Relaxed structures from a DFT study of Bi on Au's site at the intrinsic stacking fault on (111) in Au (Fm-3m)

They can include metastable forms, forms that only their symmetry keeps from distorting, and reference structures, such as a clean host or a free molecule. Many lattices were held, and may come from another functional. Learned potentials proposed many of the starting structures, and made any amorphous part.

A periodic cell with the fault and a point defect at one site (131 Au and 1 Bi atoms), relaxed in r2SCAN:
132
Lattice="8.7537 -5.054 0 0 10.108 0 0 0 26.2549" pbc="T T T"
Au 8.752 -3.369 2.343
Au 4.377 -0.843 2.346
Au 2.919 1.685 2.343
Au 1.459 4.212 2.346
Au 7.294 4.211 2.346
Au 1.459 9.264 2.343
Au 7.295 -0.841 2.35
Au 5.837 1.684 2.35
Au 8.753 1.684 2.35
Au 4.377 4.213 2.35
Au 2.919 6.738 2.35
Au 5.835 6.738 2.35
Au 7.293 -4.21 4.719
Au 5.827 -1.68 4.722
Au 8.751 -1.684 4.719
Au 1.459 0.842 4.712
Au 4.379 0.844 4.719
Au 7.295 0.842 4.731
Au 2.92 3.37 4.719
Au 5.844 3.374 4.722
Au 1.459 5.887 4.722
Au 4.377 5.896 4.731
Au 0.001 8.421 4.719
Au 2.917 8.421 4.719
Au 7.276 -2.516 7.08
Au 2.919 -0.001 7.084
Au 5.828 0.007 7.109
Au 8.752 -0.01 7.109
Au 1.459 2.529 7.084
Au 4.396 2.538 7.08
Au 7.304 2.53 7.109
Au 2.92 5.044 7.109
Au 5.844 5.06 7.109
Au 8.752 5.053 7.084
Au 1.459 7.559 7.08
Au 4.367 7.584 7.109
Au 8.719 -3.349 9.432
Au 2.953 1.705 9.432
Au 1.459 9.225 9.432
Au 5.818 -3.353 9.482
Au 4.356 -0.83 9.503
Au 7.272 -0.835 9.482
Au 5.854 1.701 9.482
Au 1.459 4.187 9.503
Au 4.4 4.219 9.482
Au 7.316 4.224 9.503
Au 0.005 6.715 9.482
Au 2.913 6.715 9.482
Au 5.82 -1.675 11.902
Au 8.701 -1.628 11.904
Bi 1.459 0.842 11.922
Au 7.295 0.842 11.903
Au 4.452 0.859 11.904
Au 8.731 3.295 11.904
Au 2.97 3.426 11.904
Au 5.852 3.379 11.902
Au 1.459 5.878 11.902
Au 4.377 5.896 11.903
Au 7.219 5.913 11.904
Au 2.941 8.349 11.904
Au 5.816 -3.353 14.334
Au 4.357 -0.831 14.319
Au 7.271 -0.833 14.334
Au 5.856 1.701 14.334
Au 1.459 4.188 14.319
Au 4.401 4.221 14.334
Au 7.315 4.223 14.319
Au 0.004 6.713 14.334
Au 2.914 6.713 14.334
Au 8.714 -3.346 14.393
Au 2.958 1.708 14.393
Au 1.459 9.219 14.393
Au 5.835 -1.684 16.721
Au 8.753 -1.671 16.739
Au 1.459 0.842 16.738
Au 4.39 0.836 16.739
Au 7.295 0.842 16.73
Au 2.919 3.383 16.739
Au 5.836 3.37 16.721
Au 8.742 3.361 16.739
Au 1.459 5.896 16.721
Au 4.377 5.896 16.73
Au 7.282 5.89 16.739
Au 2.93 8.415 16.739
Au 4.38 -2.528 19.108
Au 7.294 -2.526 19.104
Au 0 0 19.107
Au 2.918 0 19.107
Au 5.838 -0.002 19.108
Au 1.459 2.527 19.107
Au 4.378 2.528 19.104
Au 7.292 2.526 19.108
Au 0.001 5.057 19.108
Au 2.917 5.057 19.108
Au 5.833 5.052 19.108
Au 1.459 7.58 19.104
Au 5.838 -3.371 21.48
Au 1.459 -0.843 21.481
Au 4.376 -0.842 21.479
Au 7.297 -0.843 21.48
Au 0 1.685 21.481
Au 2.918 1.685 21.481
Au 5.834 1.683 21.48
Au 1.459 4.211 21.479
Au 4.375 4.211 21.48
Au 7.296 4.212 21.479
Au 0 6.741 21.48
Au 2.918 6.741 21.48
Au 7.294 -4.211 23.856
Au 2.918 -1.686 23.856
Au 5.835 -1.684 23.852
Au 1.459 0.842 23.852
Au 4.378 0.843 23.856
Au 7.295 0.842 23.855
Au -0.001 3.37 23.856
Au 2.919 3.37 23.856
Au 5.837 3.37 23.852
Au 1.459 5.895 23.852
Au 4.377 5.896 23.855
Au 0 8.422 23.856
Au 4.376 -2.526 26.228
Au 7.292 -2.526 26.229
Au 0.001 0.001 26.226
Au 2.917 0.001 26.226
Au 5.834 0 26.228
Au 1.459 2.526 26.226
Au 4.379 2.528 26.229
Au 7.296 2.528 26.228
Au 0.001 5.053 26.228
Au 2.917 5.053 26.228
Au 5.837 5.054 26.228
Au 1.459 7.578 26.229

A periodic cell with the fault and a point defect at one site (131 Au and 1 Bi atoms), relaxed in r2SCAN:
132
Lattice="8.7537 -5.054 0 0 10.108 0 0 0 26.2549" pbc="T T T"
Au 5.836 -3.369 2.345
Au 8.751 -3.368 2.335
Au 4.377 -0.845 2.335
Au 7.287 -0.838 2.337
Au 2.918 1.685 2.327
Au 5.839 1.686 2.335
Au 1.456 4.213 2.335
Au 4.379 4.213 2.335
Au 7.303 4.216 2.337
Au 0 6.739 2.345
Au 2.918 6.729 2.337
Au 1.459 9.263 2.335
Au 7.302 -4.205 4.723
Au 5.826 -1.682 4.723
Au 8.734 -1.673 4.695
Au 1.458 0.841 4.698
Au 4.378 0.841 4.698
Au 7.288 0.849 4.723
Au 2.918 3.371 4.698
Au 5.856 3.381 4.695
Au 1.456 5.887 4.723
Au 4.379 5.887 4.723
Au 0.009 8.426 4.723
Au 2.918 8.4 4.695
Au 2.918 -0.042 7.044
Au 1.423 2.548 7.044
Au 4.413 2.548 7.044
Au 7.279 -2.514 7.099
Au 0.015 0.009 7.114
Au 5.821 0.009 7.114
Au 8.734 0.007 7.099
Au 7.311 2.54 7.099
Au 2.918 5.037 7.114
Au 5.855 5.061 7.099
Au 1.462 7.56 7.099
Au 4.374 7.56 7.099
Au 5.836 -3.369 9.51
Au 8.684 -3.368 9.512
Au 4.41 -0.903 9.512
Au 7.294 -0.842 9.51
Bi 2.918 1.685 9.526
Au 5.905 1.686 9.512
Au 7.296 4.212 9.51
Au 1.423 4.271 9.512
Au 4.413 4.271 9.512
Au 0 6.739 9.51
Au 2.918 6.737 9.51
Au 1.425 9.205 9.512
Au 2.918 -1.671 11.919
Au 5.855 -1.694 11.931
Au 7.312 0.831 11.931
Au 0.012 3.362 11.919
Au 5.824 3.362 11.919
Au 8.735 3.36 11.931
Au 1.46 5.917 11.931
Au 4.375 5.917 11.931
Au 7.277 5.884 11.931
Au 1.418 0.819 11.991
Au 4.418 0.819 11.991
Au 2.918 3.416 11.991
Au 5.836 -3.369 14.34
Au 8.742 -3.362 14.348
Au 4.376 -0.856 14.348
Au 7.291 -0.84 14.331
Au 2.918 1.685 14.349
Au 5.847 1.692 14.348
Au 1.447 4.218 14.348
Au 4.389 4.218 14.348
Au 7.299 4.214 14.331
Au 0 6.739 14.34
Au 2.918 6.734 14.331
Au 1.459 9.252 14.348
Au 5.837 -1.686 16.726
Au 8.751 -1.683 16.725
Au 1.459 0.842 16.725
Au 4.377 0.842 16.725
Au 7.296 0.842 16.726
Au 2.918 3.37 16.725
Au 5.839 3.371 16.725
Au 8.752 3.368 16.726
Au 1.459 5.898 16.726
Au 4.377 5.898 16.726
Au 7.293 5.896 16.726
Au 2.918 8.42 16.725
Au 4.377 -2.526 19.098
Au 7.296 -2.528 19.098
Au 0.001 0.001 19.097
Au 2.918 -0.001 19.099
Au 5.835 0.001 19.097
Au 1.458 2.527 19.099
Au 4.378 2.527 19.099
Au 7.294 2.526 19.098
Au 0.001 5.054 19.098
Au 2.918 5.053 19.097
Au 5.835 5.054 19.098
Au 1.459 7.582 19.098
Au 5.836 -3.369 21.473
Au 1.458 -0.843 21.472
Au 4.377 -0.843 21.472
Au 7.295 -0.842 21.47
Au -0.001 1.684 21.472
Au 2.918 1.685 21.469
Au 5.837 1.684 21.472
Au 1.459 4.212 21.472
Au 4.377 4.212 21.472
Au 7.295 4.212 21.47
Au 0 6.739 21.473
Au 2.918 6.739 21.47
Au 7.296 -4.211 23.845
Au 5.835 -1.684 23.845
Au 8.751 -1.683 23.845
Au 1.459 0.843 23.842
Au 4.376 0.843 23.842
Au 7.294 0.843 23.845
Au 2.918 3.369 23.842
Au 5.838 3.371 23.845
Au 1.459 5.895 23.845
Au 4.377 5.895 23.845
Au 0.001 8.424 23.845
Au 2.918 8.42 23.845
Au 4.377 -2.528 26.221
Au 7.294 -2.527 26.221
Au 0.001 0.001 26.217
Au 2.918 -0.001 26.215
Au 5.834 0.001 26.217
Au 1.458 2.528 26.215
Au 4.378 2.528 26.215
Au 7.295 2.527 26.221
Au 0 5.055 26.221
Au 2.918 5.052 26.217
Au 5.836 5.055 26.221
Au 1.459 7.58 26.221

A periodic cell with the fault and a point defect at one site (131 Au and 1 Bi atoms), relaxed in r2SCAN:
132
Lattice="8.7537 -5.054 0 0 10.108 0 0 0 26.2549" pbc="T T T"
Au 5.815 -3.357 2.31
Au 7.292 -0.852 2.34
Au 1.461 -0.844 2.312
Au 4.37 -0.835 2.34
Au 0 1.687 2.312
Au 2.939 1.697 2.31
Au 5.846 1.687 2.34
Au 1.462 4.202 2.34
Au 4.384 4.219 2.34
Au 7.293 4.21 2.312
Au 0 6.714 2.31
Au 2.908 6.741 2.34
Au 7.257 -4.19 4.656
Au 2.903 -1.676 4.73
Au 5.816 -1.677 4.716
Au 7.298 0.822 4.716
Au 1.497 0.864 4.656
Au 4.393 0.856 4.716
Au 0 3.353 4.73
Au 2.938 3.377 4.716
Au 5.85 3.378 4.73
Au 1.456 5.876 4.716
Au 4.361 5.91 4.716
Au 0 8.379 4.656
Au 4.377 -2.527 7.127
Au 7.26 -2.467 7.127
Bi 0 0 7.129
Au 2.987 0 7.127
Au 5.836 0 7.127
Au 4.377 2.527 7.127
Au 7.26 2.467 7.127
Au 1.494 2.587 7.127
Au 0 5.054 7.127
Au 2.918 5.054 7.127
Au 5.767 5.054 7.127
Au 1.493 7.521 7.127
Au 5.85 -3.377 9.525
Au 4.394 -0.855 9.538
Au 7.298 -0.821 9.538
Au 2.904 1.677 9.525
Au 5.816 1.677 9.538
Au 1.456 4.233 9.538
Au 4.36 4.199 9.538
Au 2.937 6.731 9.538
Au 0 6.755 9.525
Au 1.498 -0.865 9.597
Au 0 1.729 9.597
Au 7.256 4.189 9.597
Au 7.294 -4.211 11.95
Au 5.846 -1.687 11.926
Au 1.46 0.843 11.95
Au 4.37 0.835 11.926
Au 7.292 0.852 11.926
Au 2.908 3.367 11.926
Au 1.462 5.906 11.926
Au 4.384 5.889 11.926
Au 0 8.422 11.95
Au 2.939 -1.697 11.954
Au 0 3.394 11.954
Au 5.814 3.357 11.954
Au 5.831 -3.367 14.332
Au 1.46 -0.843 14.336
Au 4.38 -0.841 14.334
Au 7.292 -0.841 14.334
Au 0 1.686 14.336
Au 2.922 1.687 14.332
Au 5.836 1.681 14.334
Au 1.462 4.213 14.334
Au 4.374 4.213 14.334
Au 7.294 4.211 14.336
Au 0 6.734 14.332
Au 2.918 6.735 14.334
Au 7.294 -4.211 16.717
Au 2.917 -1.684 16.716
Au 5.837 -1.685 16.717
Au 1.46 0.843 16.717
Au 4.376 0.841 16.717
Au 7.294 0.843 16.717
Au 0 3.368 16.716
Au 2.917 3.369 16.717
Au 5.837 3.37 16.716
Au 1.46 5.897 16.717
Au 4.377 5.895 16.717
Au 0 8.422 16.717
Au 4.377 -2.527 19.088
Au 7.295 -2.526 19.091
Au 0 0 19.088
Au 2.919 0 19.091
Au 5.836 0 19.091
Au 1.459 2.528 19.091
Au 4.376 2.527 19.088
Au 7.294 2.527 19.091
Au 0 5.055 19.088
Au 2.918 5.054 19.091
Au 5.835 5.054 19.091
Au 1.46 7.581 19.091
Au 5.834 -3.368 21.462
Au 1.458 -0.842 21.46
Au 4.376 -0.842 21.463
Au 7.295 -0.843 21.463
Au 0 1.684 21.46
Au 2.92 1.686 21.462
Au 5.837 1.685 21.463
Au 1.459 4.211 21.463
Au 4.378 4.212 21.463
Au 7.296 4.212 21.46
Au 0 6.736 21.462
Au 2.917 6.739 21.463
Au 7.293 -4.211 23.832
Au 2.916 -1.684 23.833
Au 5.835 -1.684 23.838
Au 1.46 0.843 23.832
Au 4.378 0.842 23.838
Au 7.294 0.842 23.838
Au 0 3.368 23.833
Au 2.918 3.37 23.838
Au 5.837 3.37 23.833
Au 1.459 5.896 23.838
Au 4.376 5.896 23.838
Au 0 8.422 23.832
Au 4.368 -2.522 26.208
Au 7.292 -2.525 26.205
Au 0 0 26.198
Au 2.921 0.002 26.205
Au 5.836 0 26.217
Au 1.462 2.529 26.205
Au 4.386 2.532 26.208
Au 7.295 2.523 26.205
Au 0 5.044 26.208
Au 2.918 5.054 26.217
Au 5.833 5.056 26.205
Au 1.459 7.577 26.205

A periodic cell with the fault and a point defect at one site (131 Au and 1 Bi atoms), relaxed in r2SCAN:
132
Lattice="8.7537 -5.054 0 0 10.108 0 0 0 26.2549" pbc="T T T"
Au 5.836 -3.369 2.361
Au 8.685 -3.369 2.361
Au 4.411 -0.902 2.361
Au 7.295 -0.842 2.361
Bi 2.918 1.685 2.361
Au 5.905 1.685 2.361
Au 7.295 4.212 2.361
Au 1.424 4.272 2.361
Au 4.412 4.272 2.361
Au 0 6.739 2.361
Au 2.918 6.738 2.361
Au 1.424 9.206 2.361
Au 2.918 -1.667 4.758
Au 5.856 -1.692 4.772
Au 1.421 0.82 4.834
Au 4.415 0.82 4.834
Au 7.311 0.829 4.772
Au 0.015 3.36 4.758
Au 2.918 3.414 4.834
Au 5.821 3.36 4.758
Au 8.734 3.362 4.772
Au 1.463 5.918 4.772
Au 4.373 5.918 4.772
Au 7.278 5.883 4.772
Au 4.38 -2.517 7.149
Au 7.302 -2.535 7.149
Au 7.287 2.519 7.149
Au 0.01 5.051 7.149
Au 5.826 5.051 7.149
Au 1.456 7.591 7.149
Au 2.918 -0.003 7.177
Au 5.858 -0.013 7.18
Au 1.457 2.528 7.177
Au 4.379 2.528 7.177
Au 8.732 5.041 7.18
Au 2.918 5.079 7.18
Au 5.836 -3.369 9.527
Au 8.75 -3.371 9.538
Au 4.38 -0.844 9.538
Au 7.303 -0.847 9.536
Au 2.918 1.685 9.545
Au 5.839 1.683 9.538
Au 1.459 4.215 9.538
Au 4.377 4.215 9.538
Au 7.286 4.207 9.536
Au 0 6.739 9.527
Au 2.918 6.749 9.536
Au 1.456 9.264 9.538
Au 7.294 -4.211 11.917
Au 2.918 -1.684 11.92
Au 5.836 -1.685 11.917
Au 1.458 0.842 11.921
Au 4.378 0.842 11.921
Au 7.295 0.843 11.917
Au 0.001 3.369 11.92
Au 2.918 3.37 11.921
Au 5.835 3.369 11.92
Au 1.458 5.897 11.917
Au 4.377 5.897 11.917
Au 0 8.423 11.917
Au 5.836 -3.369 14.316
Au 8.752 -3.37 14.315
Au 4.378 -0.843 14.315
Au 7.296 -0.843 14.313
Au 2.918 1.685 14.312
Au 5.837 1.684 14.315
Au 1.459 4.213 14.315
Au 4.377 4.213 14.315
Au 7.294 4.211 14.313
Au 0 6.739 14.316
Au 2.918 6.74 14.313
Au 1.458 9.265 14.315
Au 7.296 -4.211 16.698
Au 5.835 -1.684 16.698
Au 8.751 -1.683 16.697
Au 1.46 0.843 16.694
Au 4.376 0.843 16.694
Au 7.294 0.843 16.698
Au 2.918 3.368 16.694
Au 5.838 3.371 16.697
Au 1.459 5.895 16.698
Au 4.377 5.895 16.698
Au 0.001 8.424 16.698
Au 2.918 8.421 16.697
Au 4.377 -2.528 19.072
Au 7.294 -2.527 19.072
Au 0.002 0.001 19.067
Au 2.918 -0.002 19.066
Au 5.834 0.001 19.067
Au 1.458 2.528 19.066
Au 4.378 2.528 19.066
Au 7.296 2.527 19.072
Au 0 5.055 19.072
Au 2.918 5.052 19.067
Au 5.836 5.055 19.072
Au 1.458 7.58 19.072
Au 8.75 -3.368 21.439
Au 4.377 -0.846 21.439
Au 7.286 -0.837 21.441
Au 2.918 1.685 21.431
Au 5.839 1.686 21.439
Au 1.456 4.214 21.439
Au 4.38 4.214 21.439
Au 7.304 4.217 21.441
Au 2.918 6.728 21.441
Au 1.459 9.262 21.439
Au 5.836 -3.369 21.451
Au 0 6.739 21.451
Au 7.302 -4.204 23.828
Au 5.825 -1.682 23.828
Au 8.732 -1.672 23.797
Au 1.457 0.841 23.8
Au 4.379 0.841 23.8
Au 7.287 0.85 23.828
Au 2.918 3.372 23.8
Au 5.858 3.382 23.797
Au 1.456 5.886 23.828
Au 4.38 5.886 23.828
Au 0.01 8.426 23.828
Au 2.918 8.398 23.797
Au 2.918 -0.044 26.142
Au 1.42 2.549 26.142
Au 4.415 2.549 26.142
Au 7.278 -2.513 26.204
Au 0.016 0.009 26.219
Au 5.82 0.009 26.219
Au 8.733 0.008 26.204
Au 7.312 2.541 26.204
Au 2.918 5.036 26.219
Au 5.856 5.062 26.204
Au 1.463 7.559 26.204
Au 4.373 7.559 26.204

A periodic cell with the fault and a point defect at one site (131 Au and 1 Bi atoms), relaxed in r2SCAN:
132
Lattice="8.7537 -5.054 0 0 10.108 0 0 0 26.2549" pbc="T T T"
Au 5.849 -3.377 2.376
Au 1.497 -0.864 2.449
Au 4.393 -0.855 2.389
Au 7.298 -0.822 2.389
Au 0 1.728 2.449
Au 2.904 1.677 2.376
Au 5.817 1.677 2.389
Au 1.456 4.232 2.389
Au 4.361 4.199 2.389
Au 7.257 4.19 2.449
Au 2.937 6.731 2.389
Au 0 6.754 2.376
Au 7.293 -4.21 4.792
Au 2.939 -1.697 4.795
Au 5.845 -1.687 4.766
Au 1.461 0.844 4.792
Au 4.37 0.835 4.766
Au 7.292 0.852 4.766
Au 0 3.393 4.795
Au 2.908 3.367 4.766
Au 5.815 3.357 4.795
Au 1.462 5.906 4.766
Au 4.383 5.889 4.766
Au 0 8.421 4.792
Au 5.836 0 7.144
Au 2.918 5.054 7.144
Au 4.385 -2.532 7.152
Au 7.294 -2.524 7.154
Au 0 0 7.161
Au 2.921 -0.001 7.154
Au 1.459 2.53 7.154
Au 4.369 2.522 7.152
Au 7.292 2.525 7.154
Au 0 5.063 7.152
Au 5.833 5.053 7.154
Au 1.462 7.579 7.154
Au 5.837 -3.37 9.526
Au 1.46 -0.843 9.527
Au 4.377 -0.842 9.522
Au 7.294 -0.842 9.522
Au 0 1.686 9.527
Au 2.917 1.684 9.526
Au 5.836 1.684 9.522
Au 1.46 4.212 9.522
Au 4.376 4.212 9.522
Au 7.294 4.211 9.527
Au 0 6.74 9.526
Au 2.918 6.738 9.522
Au 7.295 -4.212 11.909
Au 2.919 -1.685 11.908
Au 5.836 -1.685 11.908
Au 1.459 0.842 11.909
Au 4.376 0.842 11.908
Au 7.295 0.843 11.908
Au 0 3.37 11.908
Au 2.918 3.369 11.908
Au 5.835 3.369 11.908
Au 1.459 5.897 11.908
Au 4.377 5.896 11.908
Au 0 8.423 11.909
Au 5.835 -3.369 14.304
Au 1.459 -0.842 14.302
Au 4.376 -0.842 14.304
Au 7.295 -0.843 14.304
Au 0 1.685 14.302
Au 2.919 1.685 14.304
Au 5.836 1.685 14.304
Au 1.459 4.211 14.304
Au 4.377 4.212 14.304
Au 7.295 4.212 14.302
Au 0 6.738 14.304
Au 2.918 6.739 14.304
Au 7.294 -4.211 16.685
Au 2.917 -1.684 16.686
Au 5.836 -1.684 16.689
Au 1.46 0.843 16.685
Au 4.377 0.842 16.689
Au 7.294 0.842 16.689
Au 0 3.368 16.686
Au 2.918 3.37 16.689
Au 5.837 3.37 16.686
Au 1.46 5.896 16.689
Au 4.376 5.896 16.689
Au 0 8.422 16.685
Au 4.369 -2.522 19.059
Au 7.292 -2.525 19.058
Au 0 0 19.05
Au 2.921 0.001 19.058
Au 5.836 0 19.068
Au 1.462 2.529 19.058
Au 4.385 2.532 19.059
Au 7.294 2.524 19.058
Au 0 5.045 19.059
Au 2.918 5.054 19.068
Au 5.833 5.055 19.058
Au 1.459 7.578 19.058
Au 5.815 -3.357 21.417
Au 7.292 -0.852 21.446
Au 1.461 -0.844 21.419
Au 4.37 -0.835 21.446
Au 0 1.687 21.419
Au 2.939 1.697 21.417
Au 5.845 1.687 21.446
Au 1.462 4.202 21.446
Au 4.383 4.219 21.446
Au 7.293 4.21 21.419
Au 0 6.715 21.417
Au 2.908 6.741 21.446
Au 7.257 -4.19 23.762
Au 2.904 -1.677 23.836
Au 5.817 -1.677 23.823
Au 7.298 0.822 23.823
Au 1.497 0.864 23.762
Au 4.393 0.855 23.823
Au 0 3.354 23.836
Au 2.937 3.377 23.823
Au 5.849 3.377 23.836
Au 1.456 5.876 23.823
Au 4.361 5.909 23.823
Au 0 8.38 23.762
Au 4.377 -2.527 26.233
Au 7.261 -2.468 26.233
Bi 0 0 26.233
Au 2.986 0 26.233
Au 5.836 0 26.233
Au 4.377 2.527 26.233
Au 7.261 2.468 26.233
Au 1.493 2.586 26.233
Au 0 5.054 26.233
Au 2.918 5.054 26.233
Au 5.767 5.054 26.233
Au 1.493 7.522 26.233
